Relaxed surfaces of Hf3Al7Si2 (I-4m2)

Miller indices refer to the conventional cell with roughly a = 3.9 Å, c = 26.1 Å. A slab's termination, or an adsorbate's site, needn't be the most stable one. Unless it was free, the lattice is the bulk crystal's, which may come from another functional.

A (116) slab (35 Al, 15 Hf and 10 Si atoms), relaxed in r2SCAN:
60
Lattice="5.4915 0 0 0 15.3789 0 0 0 24.3778" pbc="T T F"
Al 5.461 2.861 7.182
Al 5.477 8.016 7.277
Al 1.373 0.366 7.449
Al 5.419 13.352 7.364
Al 4.032 0.374 7.456
Al 4.163 5.438 7.548
Hf 2.717 2.954 7.61
Hf 2.741 7.968 7.625
Al 4.132 10.504 7.554
Hf 2.689 13.014 7.551
Si 1.483 5.471 7.679
Si 1.511 10.498 7.701
Al 2.719 1.267 9.762
Hf 5.466 1.496 9.829
Hf 0.016 11.611 9.799
Al 1.367 14.212 9.816
Al 4.099 14.205 9.809
Al 1.354 3.973 9.882
Si 4.107 3.977 9.875
Al 2.758 6.44 9.855
Hf 0.007 6.556 9.863
Al 1.387 9.061 9.897
Si 4.127 9.064 9.89
Al 2.76 11.656 9.908
Al 0.007 15.242 12.091
Hf 2.754 0.017 12.193
Si 1.373 2.531 12.165
Al 4.117 2.532 12.173
Hf 2.735 5.084 12.189
Al 5.48 5.084 12.189
Si 1.373 7.638 12.213
Al 4.117 7.636 12.204
Hf 2.754 10.151 12.185
Al 1.393 12.774 12.189
Al 4.125 12.774 12.189
Al 0.007 10.305 12.287
Al 1.387 1.107 14.481
Si 4.127 1.105 14.487
Hf 0.007 3.612 14.515
Al 2.758 3.729 14.522
Al 1.354 6.196 14.496
Si 4.107 6.192 14.503
Hf 5.466 8.673 14.549
Al 2.76 13.892 14.47
Al 2.719 8.902 14.616
Al 1.367 11.335 14.562
Al 4.099 11.342 14.569
Hf 0.016 13.936 14.579
Si 1.483 4.697 16.699
Si 1.511 15.049 16.677
Hf 2.741 2.201 16.753
Al 4.163 4.73 16.829
Hf 2.717 7.214 16.768
Hf 2.689 12.533 16.827
Al 4.132 15.043 16.823
Al 1.373 9.802 16.929
Al 4.032 9.794 16.922
Al 5.419 12.195 17.014
Al 5.477 2.153 17.101
Al 5.461 7.308 17.196

A (103) slab (42 Al, 18 Hf and 12 Si atoms), relaxed in r2SCAN with the first 30 atoms held:
72
Lattice="7.7661 0 0 -1.9415 14.2332 0 0 0 25.7079" pbc="T T F"
Al 1.942 3.839 11.043
Al 5.825 3.839 11.043
Al 0 8.672 11.082
Al 3.883 8.672 11.082
Al 1.942 13.504 11.122
Al 5.825 13.504 11.122
Al 1.942 1.158 11.968
Al 5.825 1.158 11.968
Al 0 5.912 11.973
Al 3.883 5.912 11.973
Al 1.942 10.636 11.964
Al 5.825 10.636 11.964
Hf 0 12.553 12.823
Hf 3.883 12.553 12.823
Hf 0 3.201 12.884
Hf 3.883 3.201 12.884
Hf 1.942 7.877 12.854
Hf 5.825 7.877 12.854
Al 0 0.363 13.74
Al 3.883 0.363 13.74
Si 1.942 5.121 13.746
Si 5.825 5.121 13.746
Si 0 9.839 13.734
Si 3.883 9.839 13.734
Al 1.942 2.25 14.586
Al 5.825 2.25 14.586
Al 0 7.083 14.625
Al 3.883 7.083 14.625
Al 1.942 11.915 14.665
Al 5.825 11.915 14.665
Al -0.021 1.432 7.674
Al 1.957 6.411 7.827
Al -0.015 10.873 7.759
Al 2.019 2.824 8.42
Al 5.726 2.86 8.404
Al -0.236 7.586 8.403
Al 4.163 7.576 8.387
Al 2.055 12.248 8.465
Al 5.699 12.253 8.487
Hf -0.03 14.146 9.247
Hf 0.026 4.791 9.295
Hf 3.856 4.831 9.347
Hf 1.933 9.414 9.308
Hf 3.907 14.214 9.301
Hf 5.837 9.522 9.389
Al 3.875 1.936 10.128
Si 3.863 11.378 10.125
Al 0.008 1.992 10.236
Si 5.831 6.656 10.189
Si 1.932 6.697 10.331
Si 0.02 11.443 10.26
Al 3.867 4.339 15.396
Al 1.955 9.051 15.369
Al 0.022 4.378 15.545
Al 5.818 9.085 15.532
Al 3.885 13.785 15.478
Al -0.002 13.844 15.57
Hf 5.768 6.294 16.431
Hf 0.042 10.923 16.37
Hf 3.839 10.981 16.427
Hf -0.045 1.619 16.484
Hf 3.93 1.665 16.504
Hf 1.986 6.315 16.453
Si 1.894 3.475 17.105
Si 5.883 3.535 17.065
Si -0.062 8.167 17.112
Si 3.931 8.25 17.102
Al 5.954 12.904 17.313
Al 1.831 12.957 17.29
Al 3.884 4.617 18.011
Al 1.923 9.366 17.974
Al 3.903 14.221 18.072

A (114) slab (35 Al, 15 Hf and 10 Si atoms), relaxed in r2SCAN with the first 23 atoms held:
60
Lattice="5.4915 0 0 2.7457 14.1002 0 0 0 27.2188" pbc="T T F"
Al 2.746 13.899 11.327
Si 4.119 11.268 11.705
Al 6.864 11.271 11.706
Al 2.746 8.753 12.132
Hf 5.491 8.753 12.132
Al 1.373 6.235 12.558
Si 4.119 6.238 12.559
Al 2.746 3.608 12.937
Hf 5.491 3.765 13.004
Al 1.373 1.169 13.397
Al 4.119 1.169 13.397
Hf 2.746 12.672 13.789
Al 5.491 12.829 13.856
Al 4.119 10.202 14.235
Si 6.864 10.199 14.234
Hf 2.746 7.684 14.661
Al 5.491 7.684 14.661
Si 1.373 5.169 15.088
Al 4.119 5.166 15.087
Al 5.491 2.539 15.466
Hf 2.746 2.696 15.533
Al 1.373 0.099 15.925
Al 4.119 0.099 15.925
Al 2.71 5.659 7.599
Si 4.143 8.158 7.742
Al 6.907 8.165 7.696
Hf 5.451 5.835 8.013
Al 1.286 3.293 8.281
Al 4.105 3.289 8.27
Al 2.669 0.882 8.525
Hf 5.426 0.668 8.774
Al 5.532 10.024 9.173
Al 4.127 12.362 9.175
Si 6.948 12.364 9.287
Hf 2.788 9.779 9.555
Si 6.853 7.223 10.106
Al 4.121 7.25 10.096
Al 5.464 4.571 10.399
Hf 2.717 4.788 10.457
Al 1.364 2.201 10.828
Al 4.091 2.207 10.833
Hf 5.492 13.758 11.263
Hf 5.474 11.619 16.369
Al 2.728 11.842 16.398
Si 4.119 9.171 16.734
Al 6.845 9.169 16.738
Al 2.762 6.763 17.158
Hf 5.503 6.618 17.282
Al 1.439 4.098 17.554
Si 4.036 4.148 17.572
Al 2.684 1.248 18.131
Hf 5.43 1.693 18.069
Al 4.039 13.087 18.549
Al 6.881 13.099 18.554
Hf 2.73 10.561 18.79
Si 7.016 8.122 19.149
Al 4.155 8.178 19.223
Al 5.474 10.731 19.223
Hf 2.725 5.631 19.549
Al 5.432 4.489 19.646

A (118) slab (35 Al, 15 Hf and 10 Si atoms), relaxed in r2SCAN with the first 24 atoms held:
60
Lattice="5.4915 0 0 2.7457 17.0083 0 0 0 25.1425" pbc="T T F"
Al 4.119 15.761 10.645
Al 6.864 15.761 10.645
Al 5.491 1.218 10.932
Hf 2.746 1.349 11.042
Si 1.373 3.842 11.353
Al 4.119 3.839 11.351
Hf 2.746 6.37 11.693
Al 5.491 6.37 11.693
Al 4.119 8.901 12.035
Si 6.864 8.898 12.033
Hf 2.746 11.392 12.344
Al 5.491 11.522 12.454
Al 4.119 13.988 12.741
Al 6.864 13.988 12.741
Al 5.491 16.453 13.029
Hf 2.746 16.584 13.139
Al 1.373 2.066 13.447
Si 4.119 2.069 13.449
Al 2.746 4.597 13.79
Hf 5.491 4.597 13.79
Al 1.373 7.128 14.132
Si 4.119 7.125 14.13
Hf 5.491 9.619 14.44
Al 2.746 9.749 14.551
Hf 2.802 9.997 7.659
Al 5.53 10.417 7.651
Al 4.087 12.601 7.758
Si 7.062 12.446 7.992
Al 5.399 15.266 8.073
Hf 2.673 14.955 8.212
Al 1.289 0.586 8.525
Al 4.11 0.58 8.515
Al 2.699 3.026 8.537
Hf 5.45 3.084 8.965
Al 2.782 7.672 9.078
Al 1.353 5.472 9.271
Si 4.244 5.539 9.366
Hf 5.507 8.13 9.509
Al 6.92 10.615 10.021
Si 4.113 10.651 9.984
Hf 5.51 13.183 10.211
Al 2.764 13.26 10.347
Al 4.128 12.21 14.864
Al 6.864 12.205 14.855
Al 2.743 14.728 15.168
Hf 5.5 14.774 15.183
Si 1.447 0.315 15.538
Al 4.178 0.31 15.725
Hf 2.746 2.851 15.842
Si 1.484 5.359 16.091
Al 5.477 2.813 16.197
Al 4.154 5.369 16.225
Hf 2.727 7.834 16.515
Al 5.472 7.867 16.895
Al 4.068 10.367 16.94
Al 6.875 10.382 16.961
Hf 2.721 13.003 17.286
Al 5.469 12.818 17.438
Si 6.825 15.258 17.603
Al 4.119 15.445 17.551

A (118) slab (70 Al, 30 Hf and 20 Si atoms), relaxed in r2SCAN:
120
Lattice="5.4915 0 0 0 34.0166 0 0 0 25.4826" pbc="T T F"
Hf 2.82 10.055 7.611
Al 0.058 10.472 7.61
Al 4.109 12.659 7.748
Si 4.061 29.666 7.887
Si 1.585 12.501 7.977
Al 1.323 29.465 7.959
Al 2.692 32.096 8.027
Al 5.408 15.325 8.083
Hf 2.681 15.009 8.214
Hf 5.436 31.918 8.197
Al 1.291 0.508 8.487
Al 4.095 0.492 8.468
Al 2.688 2.988 8.453
Al 1.372 17.664 8.548
Al 4.038 17.668 8.552
Al 5.458 20.151 8.663
Hf 5.438 3.026 8.913
Al 2.796 7.639 8.886
Al 1.337 5.438 9.144
Hf 2.714 20.151 9.075
Si 4.237 5.49 9.25
Al 4.14 22.592 9.34
Hf 0.033 8.143 9.409
Al 5.462 25.139 9.365
Si 1.465 22.582 9.486
Hf 2.732 25.065 9.728
Al 4.156 27.624 9.745
Si 4.129 10.684 9.934
Al 1.451 10.636 9.986
Si 1.421 27.598 9.951
Hf 0.041 13.21 10.217
Al 2.786 13.279 10.334
Hf 2.729 30.166 10.298
Al 5.463 30.26 10.344
Al 1.38 15.789 10.642
Al 4.126 15.783 10.629
Al 1.366 32.745 10.625
Al 4.082 32.744 10.633
Al 5.451 1.113 10.877
Hf 2.705 1.357 10.931
Al 2.736 18.206 10.98
Hf 5.481 18.405 11.075
Si 1.353 3.815 11.283
Al 4.095 3.803 11.305
Al 5.489 6.319 11.536
Hf 2.746 6.375 11.51
Al 1.366 20.832 11.493
Si 4.119 20.841 11.464
Al 2.742 23.264 11.796
Hf 5.482 23.366 11.755
Si 1.378 8.875 11.945
Al 4.14 8.884 11.903
Al 1.353 25.859 12.084
Si 4.085 25.872 12.069
Hf 2.79 11.394 12.325
Hf 5.472 28.367 12.304
Al 0.041 11.514 12.438
Al 2.729 28.399 12.412
Al 1.414 13.988 12.741
Al 4.161 13.988 12.741
Al 1.354 30.996 12.741
Al 4.086 30.996 12.741
Al 0.041 16.462 13.045
Al 2.729 33.594 13.07
Hf 2.79 16.581 13.158
Hf 5.472 33.625 13.178
Al 1.353 2.116 13.398
Si 4.085 2.104 13.413
Si 1.378 19.1 13.537
Al 4.14 19.092 13.579
Hf 5.482 4.609 13.727
Al 2.742 4.711 13.687
Al 5.489 21.656 13.946
Al 1.366 7.143 13.99
Si 4.119 7.135 14.018
Hf 2.746 21.601 13.973
Si 1.353 24.161 14.2
Al 4.095 24.172 14.178
Hf 5.481 9.571 14.407
Al 2.736 9.769 14.502
Hf 2.705 26.618 14.552
Al 5.451 26.863 14.606
Al 1.38 12.187 14.841
Al 4.126 12.193 14.853
Al 1.366 29.247 14.857
Al 4.082 29.249 14.85
Al 2.786 14.696 15.149
Al 5.463 31.732 15.138
Hf 2.729 31.826 15.184
Hf 0.041 14.766 15.265
Si 1.421 0.378 15.532
Al 1.451 17.34 15.497
Si 4.129 17.292 15.549
Al 4.156 0.351 15.738
Hf 2.732 2.911 15.754
Si 1.465 5.393 15.996
Al 5.462 2.837 16.117
Al 4.14 5.384 16.143
Hf 0.033 19.832 16.074
Si 4.237 22.486 16.233
Al 1.337 22.538 16.339
Hf 2.714 7.825 16.408
Al 2.796 20.337 16.597
Hf 5.438 24.95 16.569
Al 5.458 7.824 16.819
Al 1.372 10.312 16.934
Al 4.038 10.307 16.931
Al 2.688 24.987 17.03
Al 1.291 27.467 16.995
Al 4.095 27.484 17.015
Hf 2.681 12.966 17.269
Hf 5.436 30.075 17.286
Al 5.408 12.651 17.4
Si 1.585 15.474 17.506
Al 2.692 29.896 17.455
Al 1.323 32.527 17.523
Si 4.061 32.326 17.595
Al 4.109 15.317 17.735
Al 0.058 17.504 17.873
Hf 2.82 17.921 17.872
